Relaxed structures from a DFT study of interstitial Pd in Si (Fd-3m)

They can include metastable forms and reference structures, such as a clean host or a free molecule. Learned potentials proposed many of the starting structures, and made any amorphous part.

A periodic cell (PdSi256), relaxed in HSE06:
257
Lattice="-10.8781 10.8781 10.8781 10.8781 -10.8781 10.8781 10.8781 10.8781 -10.8781" pbc="T T T"
Si 8.153 10.882 -8.154
Si 10.818 8.099 -8.099
Si 9.475 6.757 -6.756
Si 6.795 9.519 -6.797
Si 10.879 5.424 -5.424
Si 8.143 8.161 -5.423
Si 5.436 10.877 -5.437
Si 4.077 4.079 -4.078
Si 9.515 4.07 -4.07
Si 14.955 4.08 -4.079
Si 6.788 6.796 -4.069
Si 12.237 6.798 -4.076
Si 4.077 9.518 -4.077
Si 9.516 9.519 -4.076
Si 6.799 12.236 -4.079
Si 5.439 2.72 -2.719
Si 10.878 2.714 -2.713
Si 16.313 2.721 -2.72
Si 8.157 5.438 -2.716
Si 13.596 5.438 -2.717
Si 5.432 8.159 -2.713
Si 10.877 8.158 -2.718
Si 2.718 10.878 -2.718
Si 8.157 10.877 -2.717
Si 5.439 13.594 -2.72
Si 4.079 1.361 -1.36
Si 9.517 1.357 -1.356
Si 14.956 1.36 -1.359
Si 1.359 4.082 -1.36
Si 6.797 4.079 -1.357
Si 12.237 4.078 -1.358
Si 4.075 6.798 -1.356
Si 9.518 6.799 -1.358
Si 1.359 9.518 -1.359
Si 6.797 9.518 -1.358
Si 4.079 12.237 -1.359
Si 5.443 0.004 -0.004
Si 10.877 -0.001 0.002
Si 16.315 0 0
Si 2.723 2.724 -0.004
Si 8.16 2.721 0.002
Si 13.597 2.719 0.001
Si -0.001 5.44 0
Si 5.439 5.441 0.001
Si 10.878 5.44 0.001
Si 2.717 8.159 0.002
Si 8.158 8.159 0.001
Si 0 10.878 0.002
Si 5.438 10.878 0.001
Si 2.719 13.597 0
Pd 1.359 -1.36 1.36
Si 4.103 -1.36 1.36
Si 9.518 -1.36 1.36
Si 14.956 -1.36 1.36
Si 20.372 -1.36 1.36
Si 1.359 1.384 1.36
Si 6.801 1.361 1.36
Si 12.237 1.359 1.36
Si 17.673 1.361 1.361
Si -1.362 4.082 1.361
Si 4.08 4.082 1.36
Si 9.519 4.08 1.36
Si 14.955 4.08 1.36
Si 1.359 6.799 1.361
Si 6.799 6.8 1.36
Si 12.237 6.799 1.36
Si -1.36 9.518 1.36
Si 4.078 9.518 1.36
Si 9.518 9.518 1.36
Si 1.359 12.238 1.36
Si 6.799 12.236 1.36
Si -1.362 14.955 1.36
Si 4.08 14.954 1.361
Si 1.359 17.653 1.361
Si 5.443 -2.724 2.724
Si 10.877 -2.719 2.719
Si 16.315 -2.72 2.72
Si 8.159 0 2.72
Si 13.597 -0.001 2.719
Si -0.005 2.724 2.725
Si 5.452 2.734 2.718
Si 10.877 2.719 2.719
Si 16.314 2.721 2.719
Si 2.719 5.44 2.72
Si 8.163 5.444 2.72
Si 13.596 5.439 2.72
Si 0 8.159 2.719
Si 5.438 8.159 2.719
Si 10.878 8.159 2.72
Si -2.72 10.878 2.719
Si 2.717 10.878 2.719
Si 8.158 10.877 2.72
Si -0.001 13.597 2.72
Si 5.439 13.595 2.719
Si 2.723 16.313 2.724
Si 2.777 0.058 2.779
Si 4.08 -4.081 4.081
Si 9.517 -4.077 4.077
Si 14.956 -4.079 4.08
Si 1.359 -1.36 4.104
Si 6.801 -1.36 4.081
Si 12.237 -1.36 4.079
Si -1.362 1.361 4.081
Si 4.12 1.401 4.122
Si 9.518 1.36 4.08
Si 14.957 1.357 4.077
Si -4.08 4.079 4.078
Si 1.359 4.082 4.081
Si 6.807 4.088 4.082
Si 12.237 4.078 4.078
Si -1.358 6.798 4.077
Si 4.078 6.799 4.08
Si 9.52 6.801 4.08
Si -4.079 9.518 4.078
Si 1.359 9.518 4.079
Si 6.797 9.518 4.078
Si -1.361 12.237 4.08
Si 4.075 12.238 4.077
Si 1.359 14.954 4.081
Si 5.439 -5.44 5.44
Si 10.878 -5.434 5.434
Si 16.313 -5.44 5.441
Si 2.723 -2.724 5.444
Si 8.16 -2.719 5.441
Si 13.597 -2.719 5.439
Si -0.005 0.004 5.444
Si 10.877 -0.001 5.439
Si -2.721 2.72 5.44
Si 8.161 2.72 5.441
Si 13.596 2.714 5.434
Si -5.439 5.438 5.437
Si 0 5.441 5.441
Si 5.439 5.442 5.441
Si 10.878 5.438 5.437
Si -2.715 8.159 5.434
Si 2.718 8.159 5.439
Si 8.156 8.159 5.438
Si -5.439 10.877 5.438
Si 0 10.878 5.439
Si 5.433 10.878 5.434
Si -2.721 13.595 5.441
Si 2.717 13.596 5.441
Si 5.453 -0.002 5.454
Si 2.716 2.734 5.455
Si 9.515 -6.79 6.79
Si 6.797 -4.078 6.799
Si 12.237 -4.078 6.798
Si 4.08 -1.36 6.803
Si 9.519 -1.36 6.801
Si 1.358 1.361 6.803
Si 6.807 1.362 6.809
Si 12.237 1.358 6.798
Si -1.359 4.079 6.799
Si 4.081 4.089 6.809
Si 9.519 4.08 6.8
Si 14.959 4.07 6.79
Si -4.071 6.796 6.79
Si 1.359 6.8 6.801
Si 6.798 6.801 6.8
Si 12.237 6.797 6.796
Si -6.798 9.519 6.796
Si -1.359 9.518 6.798
Si 4.077 9.518 6.798
Si 9.516 9.518 6.796
Si -4.081 12.236 6.8
Si 1.359 12.236 6.801
Si 6.789 12.24 6.79
Si 10.879 -8.144 8.145
Si 13.595 5.424 8.144
Si -5.426 8.161 8.145
Si 8.143 10.876 8.144
Si 8.157 -5.436 8.158
Si 13.596 -5.437 8.158
Si 5.439 -2.719 8.161
Si 10.878 -2.72 8.16
Si 2.719 0 8.16
Si 8.163 -0.001 8.165
Si 0 2.721 8.161
Si 5.439 2.721 8.162
Si 10.878 2.717 8.158
Si -2.717 5.438 8.158
Si 2.718 5.444 8.165
Si 8.157 5.438 8.159
Si -0.001 8.159 8.16
Si 5.436 8.159 8.158
Si 10.873 8.154 8.155
Si -8.155 10.882 8.155
Si -2.718 10.877 8.158
Si 2.718 10.877 8.16
Si 9.475 -9.477 9.477
Si 6.788 -6.79 9.516
Si 4.075 -4.076 9.519
Si 9.518 -4.079 9.519
Si 1.359 -1.36 9.519
Si 6.799 -1.36 9.521
Si -1.358 1.357 9.519
Si 4.079 1.36 9.52
Si 9.52 1.36 9.522
Si -4.071 4.07 9.516
Si 1.359 4.08 9.521
Si 6.799 4.08 9.521
Si 12.237 4.076 9.517
Si -6.758 6.756 9.477
Si -1.36 6.799 9.519
Si 4.079 6.802 9.522
Si 9.516 6.798 9.518
Si -4.077 9.519 9.518
Si 1.359 9.518 9.52
Si 6.795 9.518 9.518
Si 10.818 -10.819 10.82
Si -8.101 8.1 10.82
Si 8.143 -8.144 10.881
Si 5.433 -5.434 10.879
Si 2.717 -2.718 10.879
Si 8.158 -2.72 10.88
Si 0 -0.001 10.879
Si 5.438 -0.001 10.879
Si -2.715 2.714 10.879
Si 2.718 2.719 10.879
Si 8.157 2.718 10.88
Si -5.425 5.424 10.881
Si -0.001 5.439 10.88
Si 5.436 5.438 10.88
Si 10.873 5.435 10.874
Si -2.72 8.158 10.878
Si 2.718 8.16 10.88
Si 8.153 8.154 10.874
Si 6.797 -4.078 12.238
Si 4.078 -1.36 12.239
Si 1.359 1.359 12.239
Si 6.797 1.358 12.239
Si -1.359 4.078 12.239
Si 4.077 4.078 12.239
Si -4.077 6.797 12.239
Si 1.359 6.799 12.239
Si 6.795 6.798 12.238
Si 8.156 -5.437 13.597
Si 5.438 -2.719 13.598
Si 2.717 -0.002 13.598
Si 0 2.719 13.598
Si 5.433 2.714 13.598
Si -2.718 5.438 13.597
Si 2.718 5.44 13.597
Si 8.143 5.424 13.596
Si 4.078 -4.079 14.957
Si 1.359 -1.36 14.958
Si -1.361 1.36 14.957
Si 4.075 1.357 14.958
Si -4.081 4.08 14.956
Si 1.359 4.08 14.956
Si 6.789 4.07 14.961
Si 2.719 -2.72 16.317
Si -0.001 0 16.317
Si -2.721 2.72 16.315
Si 2.718 2.721 16.316
Si 1.359 1.361 17.675
Si 1.359 -1.36 20.373

A periodic cell (PdSi256), relaxed in DD-r2SCAN (8.5% exact exchange):
257
Lattice="-10.8755 10.8755 10.8755 10.8755 -10.8755 10.8755 10.8755 10.8755 -10.8755" pbc="T T T"
Si 8.152 10.88 -8.152
Si 10.817 8.099 -8.099
Si 9.475 6.757 -6.756
Si 6.794 9.516 -6.796
Si 10.876 5.424 -5.423
Si 8.142 8.158 -5.423
Si 5.435 10.875 -5.436
Si 4.075 4.078 -4.077
Si 9.513 4.069 -4.069
Si 14.951 4.079 -4.079
Si 6.787 6.795 -4.069
Si 12.234 6.796 -4.075
Si 4.076 9.516 -4.077
Si 9.514 9.516 -4.075
Si 6.797 12.233 -4.079
Si 5.438 2.72 -2.719
Si 10.875 2.714 -2.713
Si 16.309 2.72 -2.72
Si 8.155 5.437 -2.715
Si 13.593 5.437 -2.717
Si 5.432 8.157 -2.713
Si 10.875 8.157 -2.718
Si 2.717 10.875 -2.718
Si 8.155 10.875 -2.717
Si 5.438 13.591 -2.72
Si 4.079 1.361 -1.36
Si 9.515 1.357 -1.356
Si 14.952 1.36 -1.359
Si 1.359 4.081 -1.36
Si 6.796 4.078 -1.357
Si 12.234 4.077 -1.358
Si 4.075 6.797 -1.356
Si 9.515 6.797 -1.358
Si 1.359 9.516 -1.358
Si 6.795 9.516 -1.358
Si 4.078 12.234 -1.359
Si 1.359 14.951 -1.36
Si 5.441 0.004 -0.004
Si 10.875 -0.001 0.002
Si 16.312 0 0
Si 2.722 2.723 -0.004
Si 8.158 2.72 0.001
Si 13.593 2.719 0.001
Si -0.001 5.439 0
Si 5.438 5.44 0.001
Si 10.876 5.438 0.001
Si 2.717 8.157 0.002
Si 8.156 8.158 0.001
Si 0 10.875 0.002
Si 5.437 10.875 0.001
Si 2.718 13.594 0
Pd 1.359 -1.359 1.359
Si 4.1 -1.359 1.36
Si 9.515 -1.359 1.36
Si 14.953 -1.359 1.36
Si 20.368 -1.359 1.36
Si 1.359 1.382 1.36
Si 6.799 1.361 1.36
Si 12.234 1.359 1.36
Si 17.669 1.361 1.36
Si -1.361 4.081 1.36
Si 4.079 4.081 1.36
Si 9.517 4.08 1.36
Si 14.952 4.08 1.36
Si 1.359 6.797 1.36
Si 6.798 6.799 1.36
Si 12.234 6.798 1.36
Si -1.36 9.516 1.36
Si 4.077 9.516 1.36
Si 9.516 9.516 1.36
Si 1.359 12.235 1.36
Si 6.798 12.234 1.36
Si -1.361 14.951 1.36
Si 4.079 14.951 1.36
Si 1.359 17.65 1.36
Si 5.441 -2.723 2.723
Si 10.875 -2.718 2.718
Si 16.312 -2.719 2.719
Si 8.157 0 2.719
Si 13.593 -0.001 2.718
Si -0.005 2.723 2.723
Si 5.451 2.733 2.718
Si 10.875 2.718 2.718
Si 16.311 2.72 2.718
Si 2.718 5.439 2.72
Si 8.161 5.443 2.719
Si 13.593 5.438 2.719
Si 0 8.157 2.718
Si 5.436 8.157 2.718
Si 10.876 8.158 2.719
Si -2.719 10.876 2.718
Si 2.717 10.875 2.718
Si 8.156 10.875 2.719
Si -0.001 13.594 2.719
Si 5.438 13.593 2.718
Si 2.722 16.31 2.723
Si 2.776 0.058 2.777
Si 4.079 -4.079 4.08
Si 9.515 -4.075 4.076
Si 14.952 -4.078 4.079
Si 1.359 -1.359 4.101
Si 6.799 -1.359 4.08
Si 12.234 -1.359 4.078
Si -1.361 1.361 4.08
Si 4.118 1.4 4.119
Si 9.516 1.36 4.079
Si 14.953 1.357 4.076
Si -4.079 4.078 4.077
Si 1.358 4.081 4.08
Si 6.806 4.088 4.081
Si 12.234 4.077 4.077
Si -1.357 6.797 4.076
Si 4.078 6.798 4.079
Si 9.518 6.8 4.079
Si -4.078 9.516 4.077
Si 1.359 9.516 4.078
Si 6.795 9.516 4.077
Si -1.36 12.234 4.079
Si 4.075 12.235 4.076
Si 1.359 14.951 4.08
Si 5.438 -5.438 5.439
Si 10.875 -5.432 5.433
Si 16.309 -5.439 5.439
Si 2.722 -2.723 5.442
Si 8.158 -2.718 5.439
Si 13.593 -2.718 5.438
Si -0.005 0.004 5.442
Si 10.875 -0.001 5.438
Si -2.72 2.72 5.439
Si 8.159 2.72 5.439
Si 13.593 2.714 5.433
Si 0 5.44 5.439
Si 5.438 5.441 5.439
Si 10.876 5.437 5.436
Si -2.714 8.157 5.433
Si 2.717 8.157 5.438
Si 8.155 8.158 5.436
Si -5.438 10.875 5.436
Si 0 10.876 5.438
Si 5.432 10.875 5.433
Si -2.721 13.591 5.439
Si 2.717 13.593 5.439
Si 5.451 -0.002 5.452
Si 2.716 2.733 5.452
Si 9.513 -6.788 6.788
Si 6.796 -4.076 6.797
Si 12.234 -4.077 6.796
Si 4.079 -1.359 6.8
Si 9.517 -1.359 6.799
Si 1.359 1.361 6.8
Si 6.806 1.362 6.807
Si 12.234 1.358 6.796
Si -1.358 4.078 6.797
Si 4.08 4.088 6.807
Si 9.517 4.079 6.798
Si 14.956 4.069 6.788
Si -4.07 6.795 6.788
Si 1.359 6.799 6.799
Si 6.797 6.799 6.798
Si 12.234 6.796 6.795
Si -6.797 9.516 6.795
Si -1.359 9.516 6.796
Si 4.076 9.516 6.796
Si 9.514 9.516 6.795
Si -4.08 12.233 6.798
Si 1.359 12.234 6.799
Si 6.787 12.238 6.788
Si 10.876 -8.142 8.143
Si 13.592 5.424 8.143
Si -5.424 8.158 8.143
Si 8.142 10.874 8.143
Si 8.155 -5.435 8.156
Si 13.593 -5.436 8.156
Si 5.438 -2.718 8.159
Si 10.876 -2.719 8.158
Si 2.718 0 8.158
Si 8.161 0 8.162
Si 0 2.72 8.159
Si 5.438 2.72 8.16
Si 10.876 2.717 8.156
Si -2.717 5.437 8.156
Si 2.718 5.443 8.162
Si 8.155 5.437 8.156
Si -0.001 8.158 8.158
Si 5.435 8.158 8.156
Si 10.871 8.153 8.153
Si -8.153 10.88 8.153
Si -2.718 10.875 8.156
Si 2.718 10.875 8.157
Si 9.474 -9.475 9.476
Si 6.787 -6.788 9.514
Si 4.075 -4.075 9.516
Si 9.515 -4.078 9.516
Si 1.359 -1.359 9.517
Si 6.798 -1.359 9.518
Si -1.357 1.357 9.516
Si 4.078 1.36 9.517
Si 9.518 1.36 9.519
Si -4.07 4.069 9.514
Si 1.359 4.08 9.518
Si 6.797 4.079 9.519
Si -6.757 6.757 9.476
Si -1.36 6.797 9.516
Si 4.078 6.8 9.519
Si 9.514 6.796 9.515
Si -4.076 9.516 9.515
Si 1.359 9.516 9.517
Si 6.794 9.516 9.515
Si 10.817 -10.818 10.818
Si -8.1 8.099 10.818
Si 8.141 -8.142 10.878
Si 5.432 -5.432 10.876
Si 2.717 -2.718 10.876
Si 8.156 -2.719 10.877
Si 0 -0.001 10.876
Si 5.436 -0.001 10.876
Si -2.714 2.714 10.876
Si 2.717 2.719 10.876
Si 8.155 2.717 10.877
Si -5.424 5.424 10.878
Si -0.001 5.438 10.877
Si 5.435 5.437 10.877
Si 10.871 5.434 10.872
Si -2.719 8.157 10.876
Si 2.718 8.158 10.877
Si 8.152 8.153 10.872
Si 6.795 -4.077 12.235
Si 4.077 -1.359 12.235
Si 1.359 1.359 12.235
Si 6.795 1.358 12.235
Si -1.359 4.077 12.235
Si 4.076 4.077 12.235
Si -4.076 6.796 12.235
Si 1.359 6.798 12.235
Si 6.794 6.796 12.235
Si 8.155 -5.436 13.594
Si 5.436 -2.718 13.595
Si 2.717 -0.001 13.595
Si 0 2.718 13.595
Si 5.432 2.714 13.594
Si -2.718 5.437 13.594
Si 2.718 5.438 13.594
Si 8.142 5.424 13.593
Si 4.078 -4.078 14.954
Si 1.359 -1.359 14.954
Si -1.36 1.36 14.954
Si 4.075 1.357 14.955
Si -4.08 4.079 14.952
Si 1.359 4.08 14.953
Si 6.787 4.069 14.957
Si 5.438 -5.439 16.311
Si 2.718 -2.719 16.313
Si -0.001 0 16.313
Si -2.721 2.72 16.311
Si 2.717 2.72 16.312
Si 1.359 1.361 17.67
Si 1.359 -1.359 20.369

A periodic cell (PdSi256), relaxed in r2SCAN:
257
Lattice="-10.8885 10.8885 10.8885 10.8885 -10.8885 10.8885 10.8885 10.8885 -10.8885" pbc="T T T"
Si 8.162 10.893 -8.162
Si 10.829 8.108 -8.108
Si 9.485 6.764 -6.764
Si 6.802 9.528 -6.804
Si 10.889 5.43 -5.429
Si 8.151 8.168 -5.429
Si 5.442 10.888 -5.443
Si 4.08 4.083 -4.082
Si 9.524 4.074 -4.074
Si 14.969 4.084 -4.083
Si 6.795 6.803 -4.074
Si 12.249 6.804 -4.08
Si 4.081 9.527 -4.082
Si 9.525 9.528 -4.08
Si 6.805 12.248 -4.083
Si 5.444 2.723 -2.722
Si 10.888 2.717 -2.716
Si 16.329 2.723 -2.723
Si 8.164 5.443 -2.719
Si 13.609 5.443 -2.72
Si 5.438 8.167 -2.716
Si 10.887 8.166 -2.721
Si 2.721 10.888 -2.721
Si 8.165 10.888 -2.72
Si 5.445 13.608 -2.723
Si 4.084 1.362 -1.362
Si 9.526 1.358 -1.358
Si 14.97 1.361 -1.361
Si 1.36 4.086 -1.362
Si 6.804 4.083 -1.359
Si 12.249 4.082 -1.359
Si 4.079 6.805 -1.358
Si 9.527 6.805 -1.36
Si 1.36 9.528 -1.36
Si 6.803 9.527 -1.359
Si 4.082 12.249 -1.361
Si 1.36 14.969 -1.362
Si 5.447 0.004 -0.004
Si 10.888 -0.001 0.002
Si 16.331 0 0
Si 2.725 2.726 -0.004
Si 8.167 2.723 0.001
Si 13.61 2.722 0.001
Si -0.001 5.445 0
Si 5.444 5.446 0.001
Si 10.888 5.445 0
Si 2.72 8.167 0.002
Si 8.166 8.167 0
Si 0 10.888 0.002
Si 5.443 10.888 0.001
Si 2.722 13.61 0
Pd 1.36 -1.361 1.361
Si 4.104 -1.361 1.361
Si 9.527 -1.361 1.361
Si 14.971 -1.361 1.361
Si 20.393 -1.361 1.361
Si 1.36 1.383 1.361
Si 6.807 1.362 1.361
Si 12.249 1.361 1.361
Si 17.69 1.362 1.362
Si -1.363 4.086 1.362
Si 4.083 4.086 1.361
Si 9.528 4.084 1.361
Si 14.969 4.084 1.361
Si 1.36 6.805 1.361
Si 6.806 6.807 1.361
Si 12.249 6.806 1.361
Si -1.361 9.528 1.361
Si 4.082 9.528 1.361
Si 9.527 9.528 1.361
Si 1.36 12.25 1.361
Si 6.806 12.248 1.361
Si -1.363 14.969 1.361
Si 4.084 14.969 1.362
Si 1.36 17.672 1.361
Si 5.447 -2.726 2.727
Si 10.888 -2.721 2.721
Si 16.331 -2.722 2.723
Si 8.166 0 2.723
Si 13.61 -0.001 2.721
Si -0.005 2.726 2.727
Si 5.458 2.737 2.721
Si 10.888 2.722 2.722
Si 16.33 2.723 2.721
Si 2.722 5.445 2.723
Si 8.171 5.45 2.722
Si 13.609 5.445 2.722
Si 0 8.167 2.721
Si 5.443 8.167 2.722
Si 10.889 8.168 2.722
Si -2.722 10.888 2.722
Si 2.72 10.888 2.721
Si 8.166 10.888 2.722
Si -0.001 13.61 2.723
Si 5.444 13.609 2.721
Si 2.725 16.329 2.727
Si 2.78 0.058 2.781
Si 4.084 -4.084 4.085
Si 9.526 -4.08 4.081
Si 14.97 -4.083 4.084
Si 1.36 -1.361 4.106
Si 6.807 -1.361 4.085
Si 12.249 -1.361 4.083
Si -1.363 1.363 4.085
Si 4.124 1.403 4.125
Si 9.527 1.361 4.084
Si 14.971 1.358 4.081
Si -4.083 4.083 4.081
Si 1.36 4.086 4.085
Si 6.814 4.093 4.086
Si 12.249 4.082 4.082
Si -1.359 6.805 4.081
Si 4.082 6.806 4.084
Si 9.53 6.808 4.084
Si -4.083 9.528 4.082
Si 1.36 9.528 4.083
Si 6.803 9.528 4.082
Si -1.362 12.249 4.084
Si 4.079 12.25 4.081
Si 1.36 14.969 4.085
Si 5.444 -5.445 5.445
Si 10.888 -5.439 5.439
Si 16.329 -5.445 5.446
Si 2.725 -2.726 5.448
Si 8.167 -2.721 5.446
Si 13.61 -2.721 5.444
Si -0.005 0.004 5.448
Si 10.888 -0.001 5.444
Si -2.724 2.723 5.445
Si 8.169 2.723 5.446
Si 13.609 2.717 5.439
Si 0 5.446 5.446
Si 5.445 5.448 5.446
Si 10.889 5.443 5.443
Si -2.718 8.167 5.439
Si 2.721 8.167 5.444
Si 8.165 8.168 5.443
Si -5.444 10.888 5.443
Si 0 10.889 5.444
Si 5.438 10.888 5.439
Si -2.724 13.608 5.446
Si 2.72 13.609 5.446
Si 5.458 -0.001 5.459
Si 2.72 2.737 5.459
Si 9.524 -6.796 6.796
Si 6.804 -4.081 6.805
Si 12.249 -4.082 6.805
Si 4.084 -1.361 6.808
Si 9.528 -1.361 6.807
Si 1.36 1.362 6.808
Si 6.814 1.364 6.815
Si 12.249 1.36 6.804
Si -1.36 4.083 6.805
Si 4.085 4.093 6.815
Si 9.529 4.084 6.806
Si 14.974 4.074 6.796
Si -4.075 6.803 6.796
Si 1.36 6.807 6.807
Si 6.805 6.808 6.806
Si 12.249 6.804 6.803
Si -6.805 9.528 6.803
Si -1.36 9.528 6.805
Si 4.081 9.528 6.805
Si 9.525 9.527 6.803
Si -4.085 12.248 6.806
Si 1.36 12.248 6.807
Si 6.795 12.252 6.796
Si 10.889 -8.152 8.152
Si 8.164 -5.441 8.166
Si 13.609 -5.442 8.166
Si 5.444 -2.721 8.168
Si 10.888 -2.722 8.167
Si 2.722 0 8.168
Si 8.171 0 8.172
Si 0 2.723 8.168
Si 5.445 2.723 8.17
Si 10.889 2.721 8.166
Si -2.72 5.443 8.166
Si 2.721 5.45 8.172
Si 8.165 5.444 8.166
Si 13.608 5.43 8.152
Si -5.43 8.168 8.152
Si -0.001 8.167 8.167
Si 5.442 8.168 8.166
Si 10.884 8.162 8.163
Si -8.163 10.893 8.163
Si -2.721 10.888 8.166
Si 2.721 10.888 8.167
Si 8.151 10.887 8.152
Si 9.485 -9.486 9.486
Si 6.795 -6.796 9.525
Si 4.079 -4.08 9.527
Si 9.527 -4.082 9.528
Si 1.36 -1.361 9.528
Si 6.806 -1.361 9.529
Si -1.359 1.358 9.527
Si 4.082 1.361 9.528
Si 9.53 1.362 9.531
Si -4.075 4.074 9.525
Si 1.36 4.084 9.529
Si 6.805 4.084 9.53
Si -6.765 6.764 9.486
Si -1.361 6.805 9.528
Si 4.083 6.808 9.531
Si 9.525 6.804 9.526
Si -4.081 9.528 9.527
Si 1.36 9.528 9.528
Si 6.802 9.527 9.527
Si 10.829 -10.83 10.83
Si -8.109 8.108 10.83
Si 8.151 -8.152 10.891
Si 5.438 -5.439 10.889
Si 2.72 -2.721 10.889
Si 8.166 -2.722 10.89
Si 0 -0.001 10.889
Si 5.443 -0.001 10.889
Si -2.718 2.717 10.889
Si 2.721 2.722 10.889
Si 8.165 2.721 10.89
Si -5.43 5.43 10.89
Si -0.001 5.445 10.89
Si 5.442 5.443 10.89
Si 10.884 5.441 10.885
Si -2.722 8.166 10.889
Si 2.721 8.168 10.89
Si 8.162 8.162 10.885
Si 6.803 -4.082 12.25
Si 4.082 -1.361 12.25
Si 1.36 1.361 12.25
Si 6.803 1.36 12.25
Si -1.36 4.082 12.25
Si 4.081 4.082 12.25
Si -4.081 6.804 12.25
Si 1.36 6.806 12.25
Si 6.802 6.804 12.25
Si 8.165 -5.442 13.61
Si 5.443 -2.721 13.611
Si 2.72 -0.001 13.611
Si 0 2.722 13.611
Si 5.438 2.717 13.611
Si -2.721 5.443 13.61
Si 2.721 5.445 13.61
Si 8.151 5.43 13.609
Si 4.082 -4.083 14.971
Si 1.36 -1.361 14.972
Si -1.362 1.361 14.971
Si 4.079 1.358 14.972
Si -4.085 4.084 14.97
Si 1.36 4.084 14.971
Si 6.795 4.074 14.975
Si 5.445 -5.445 16.33
Si 2.722 -2.722 16.332
Si -0.001 0 16.332
Si -2.724 2.723 16.33
Si 2.72 2.723 16.331
Si 1.36 1.362 17.692
Si 1.36 -1.361 20.394
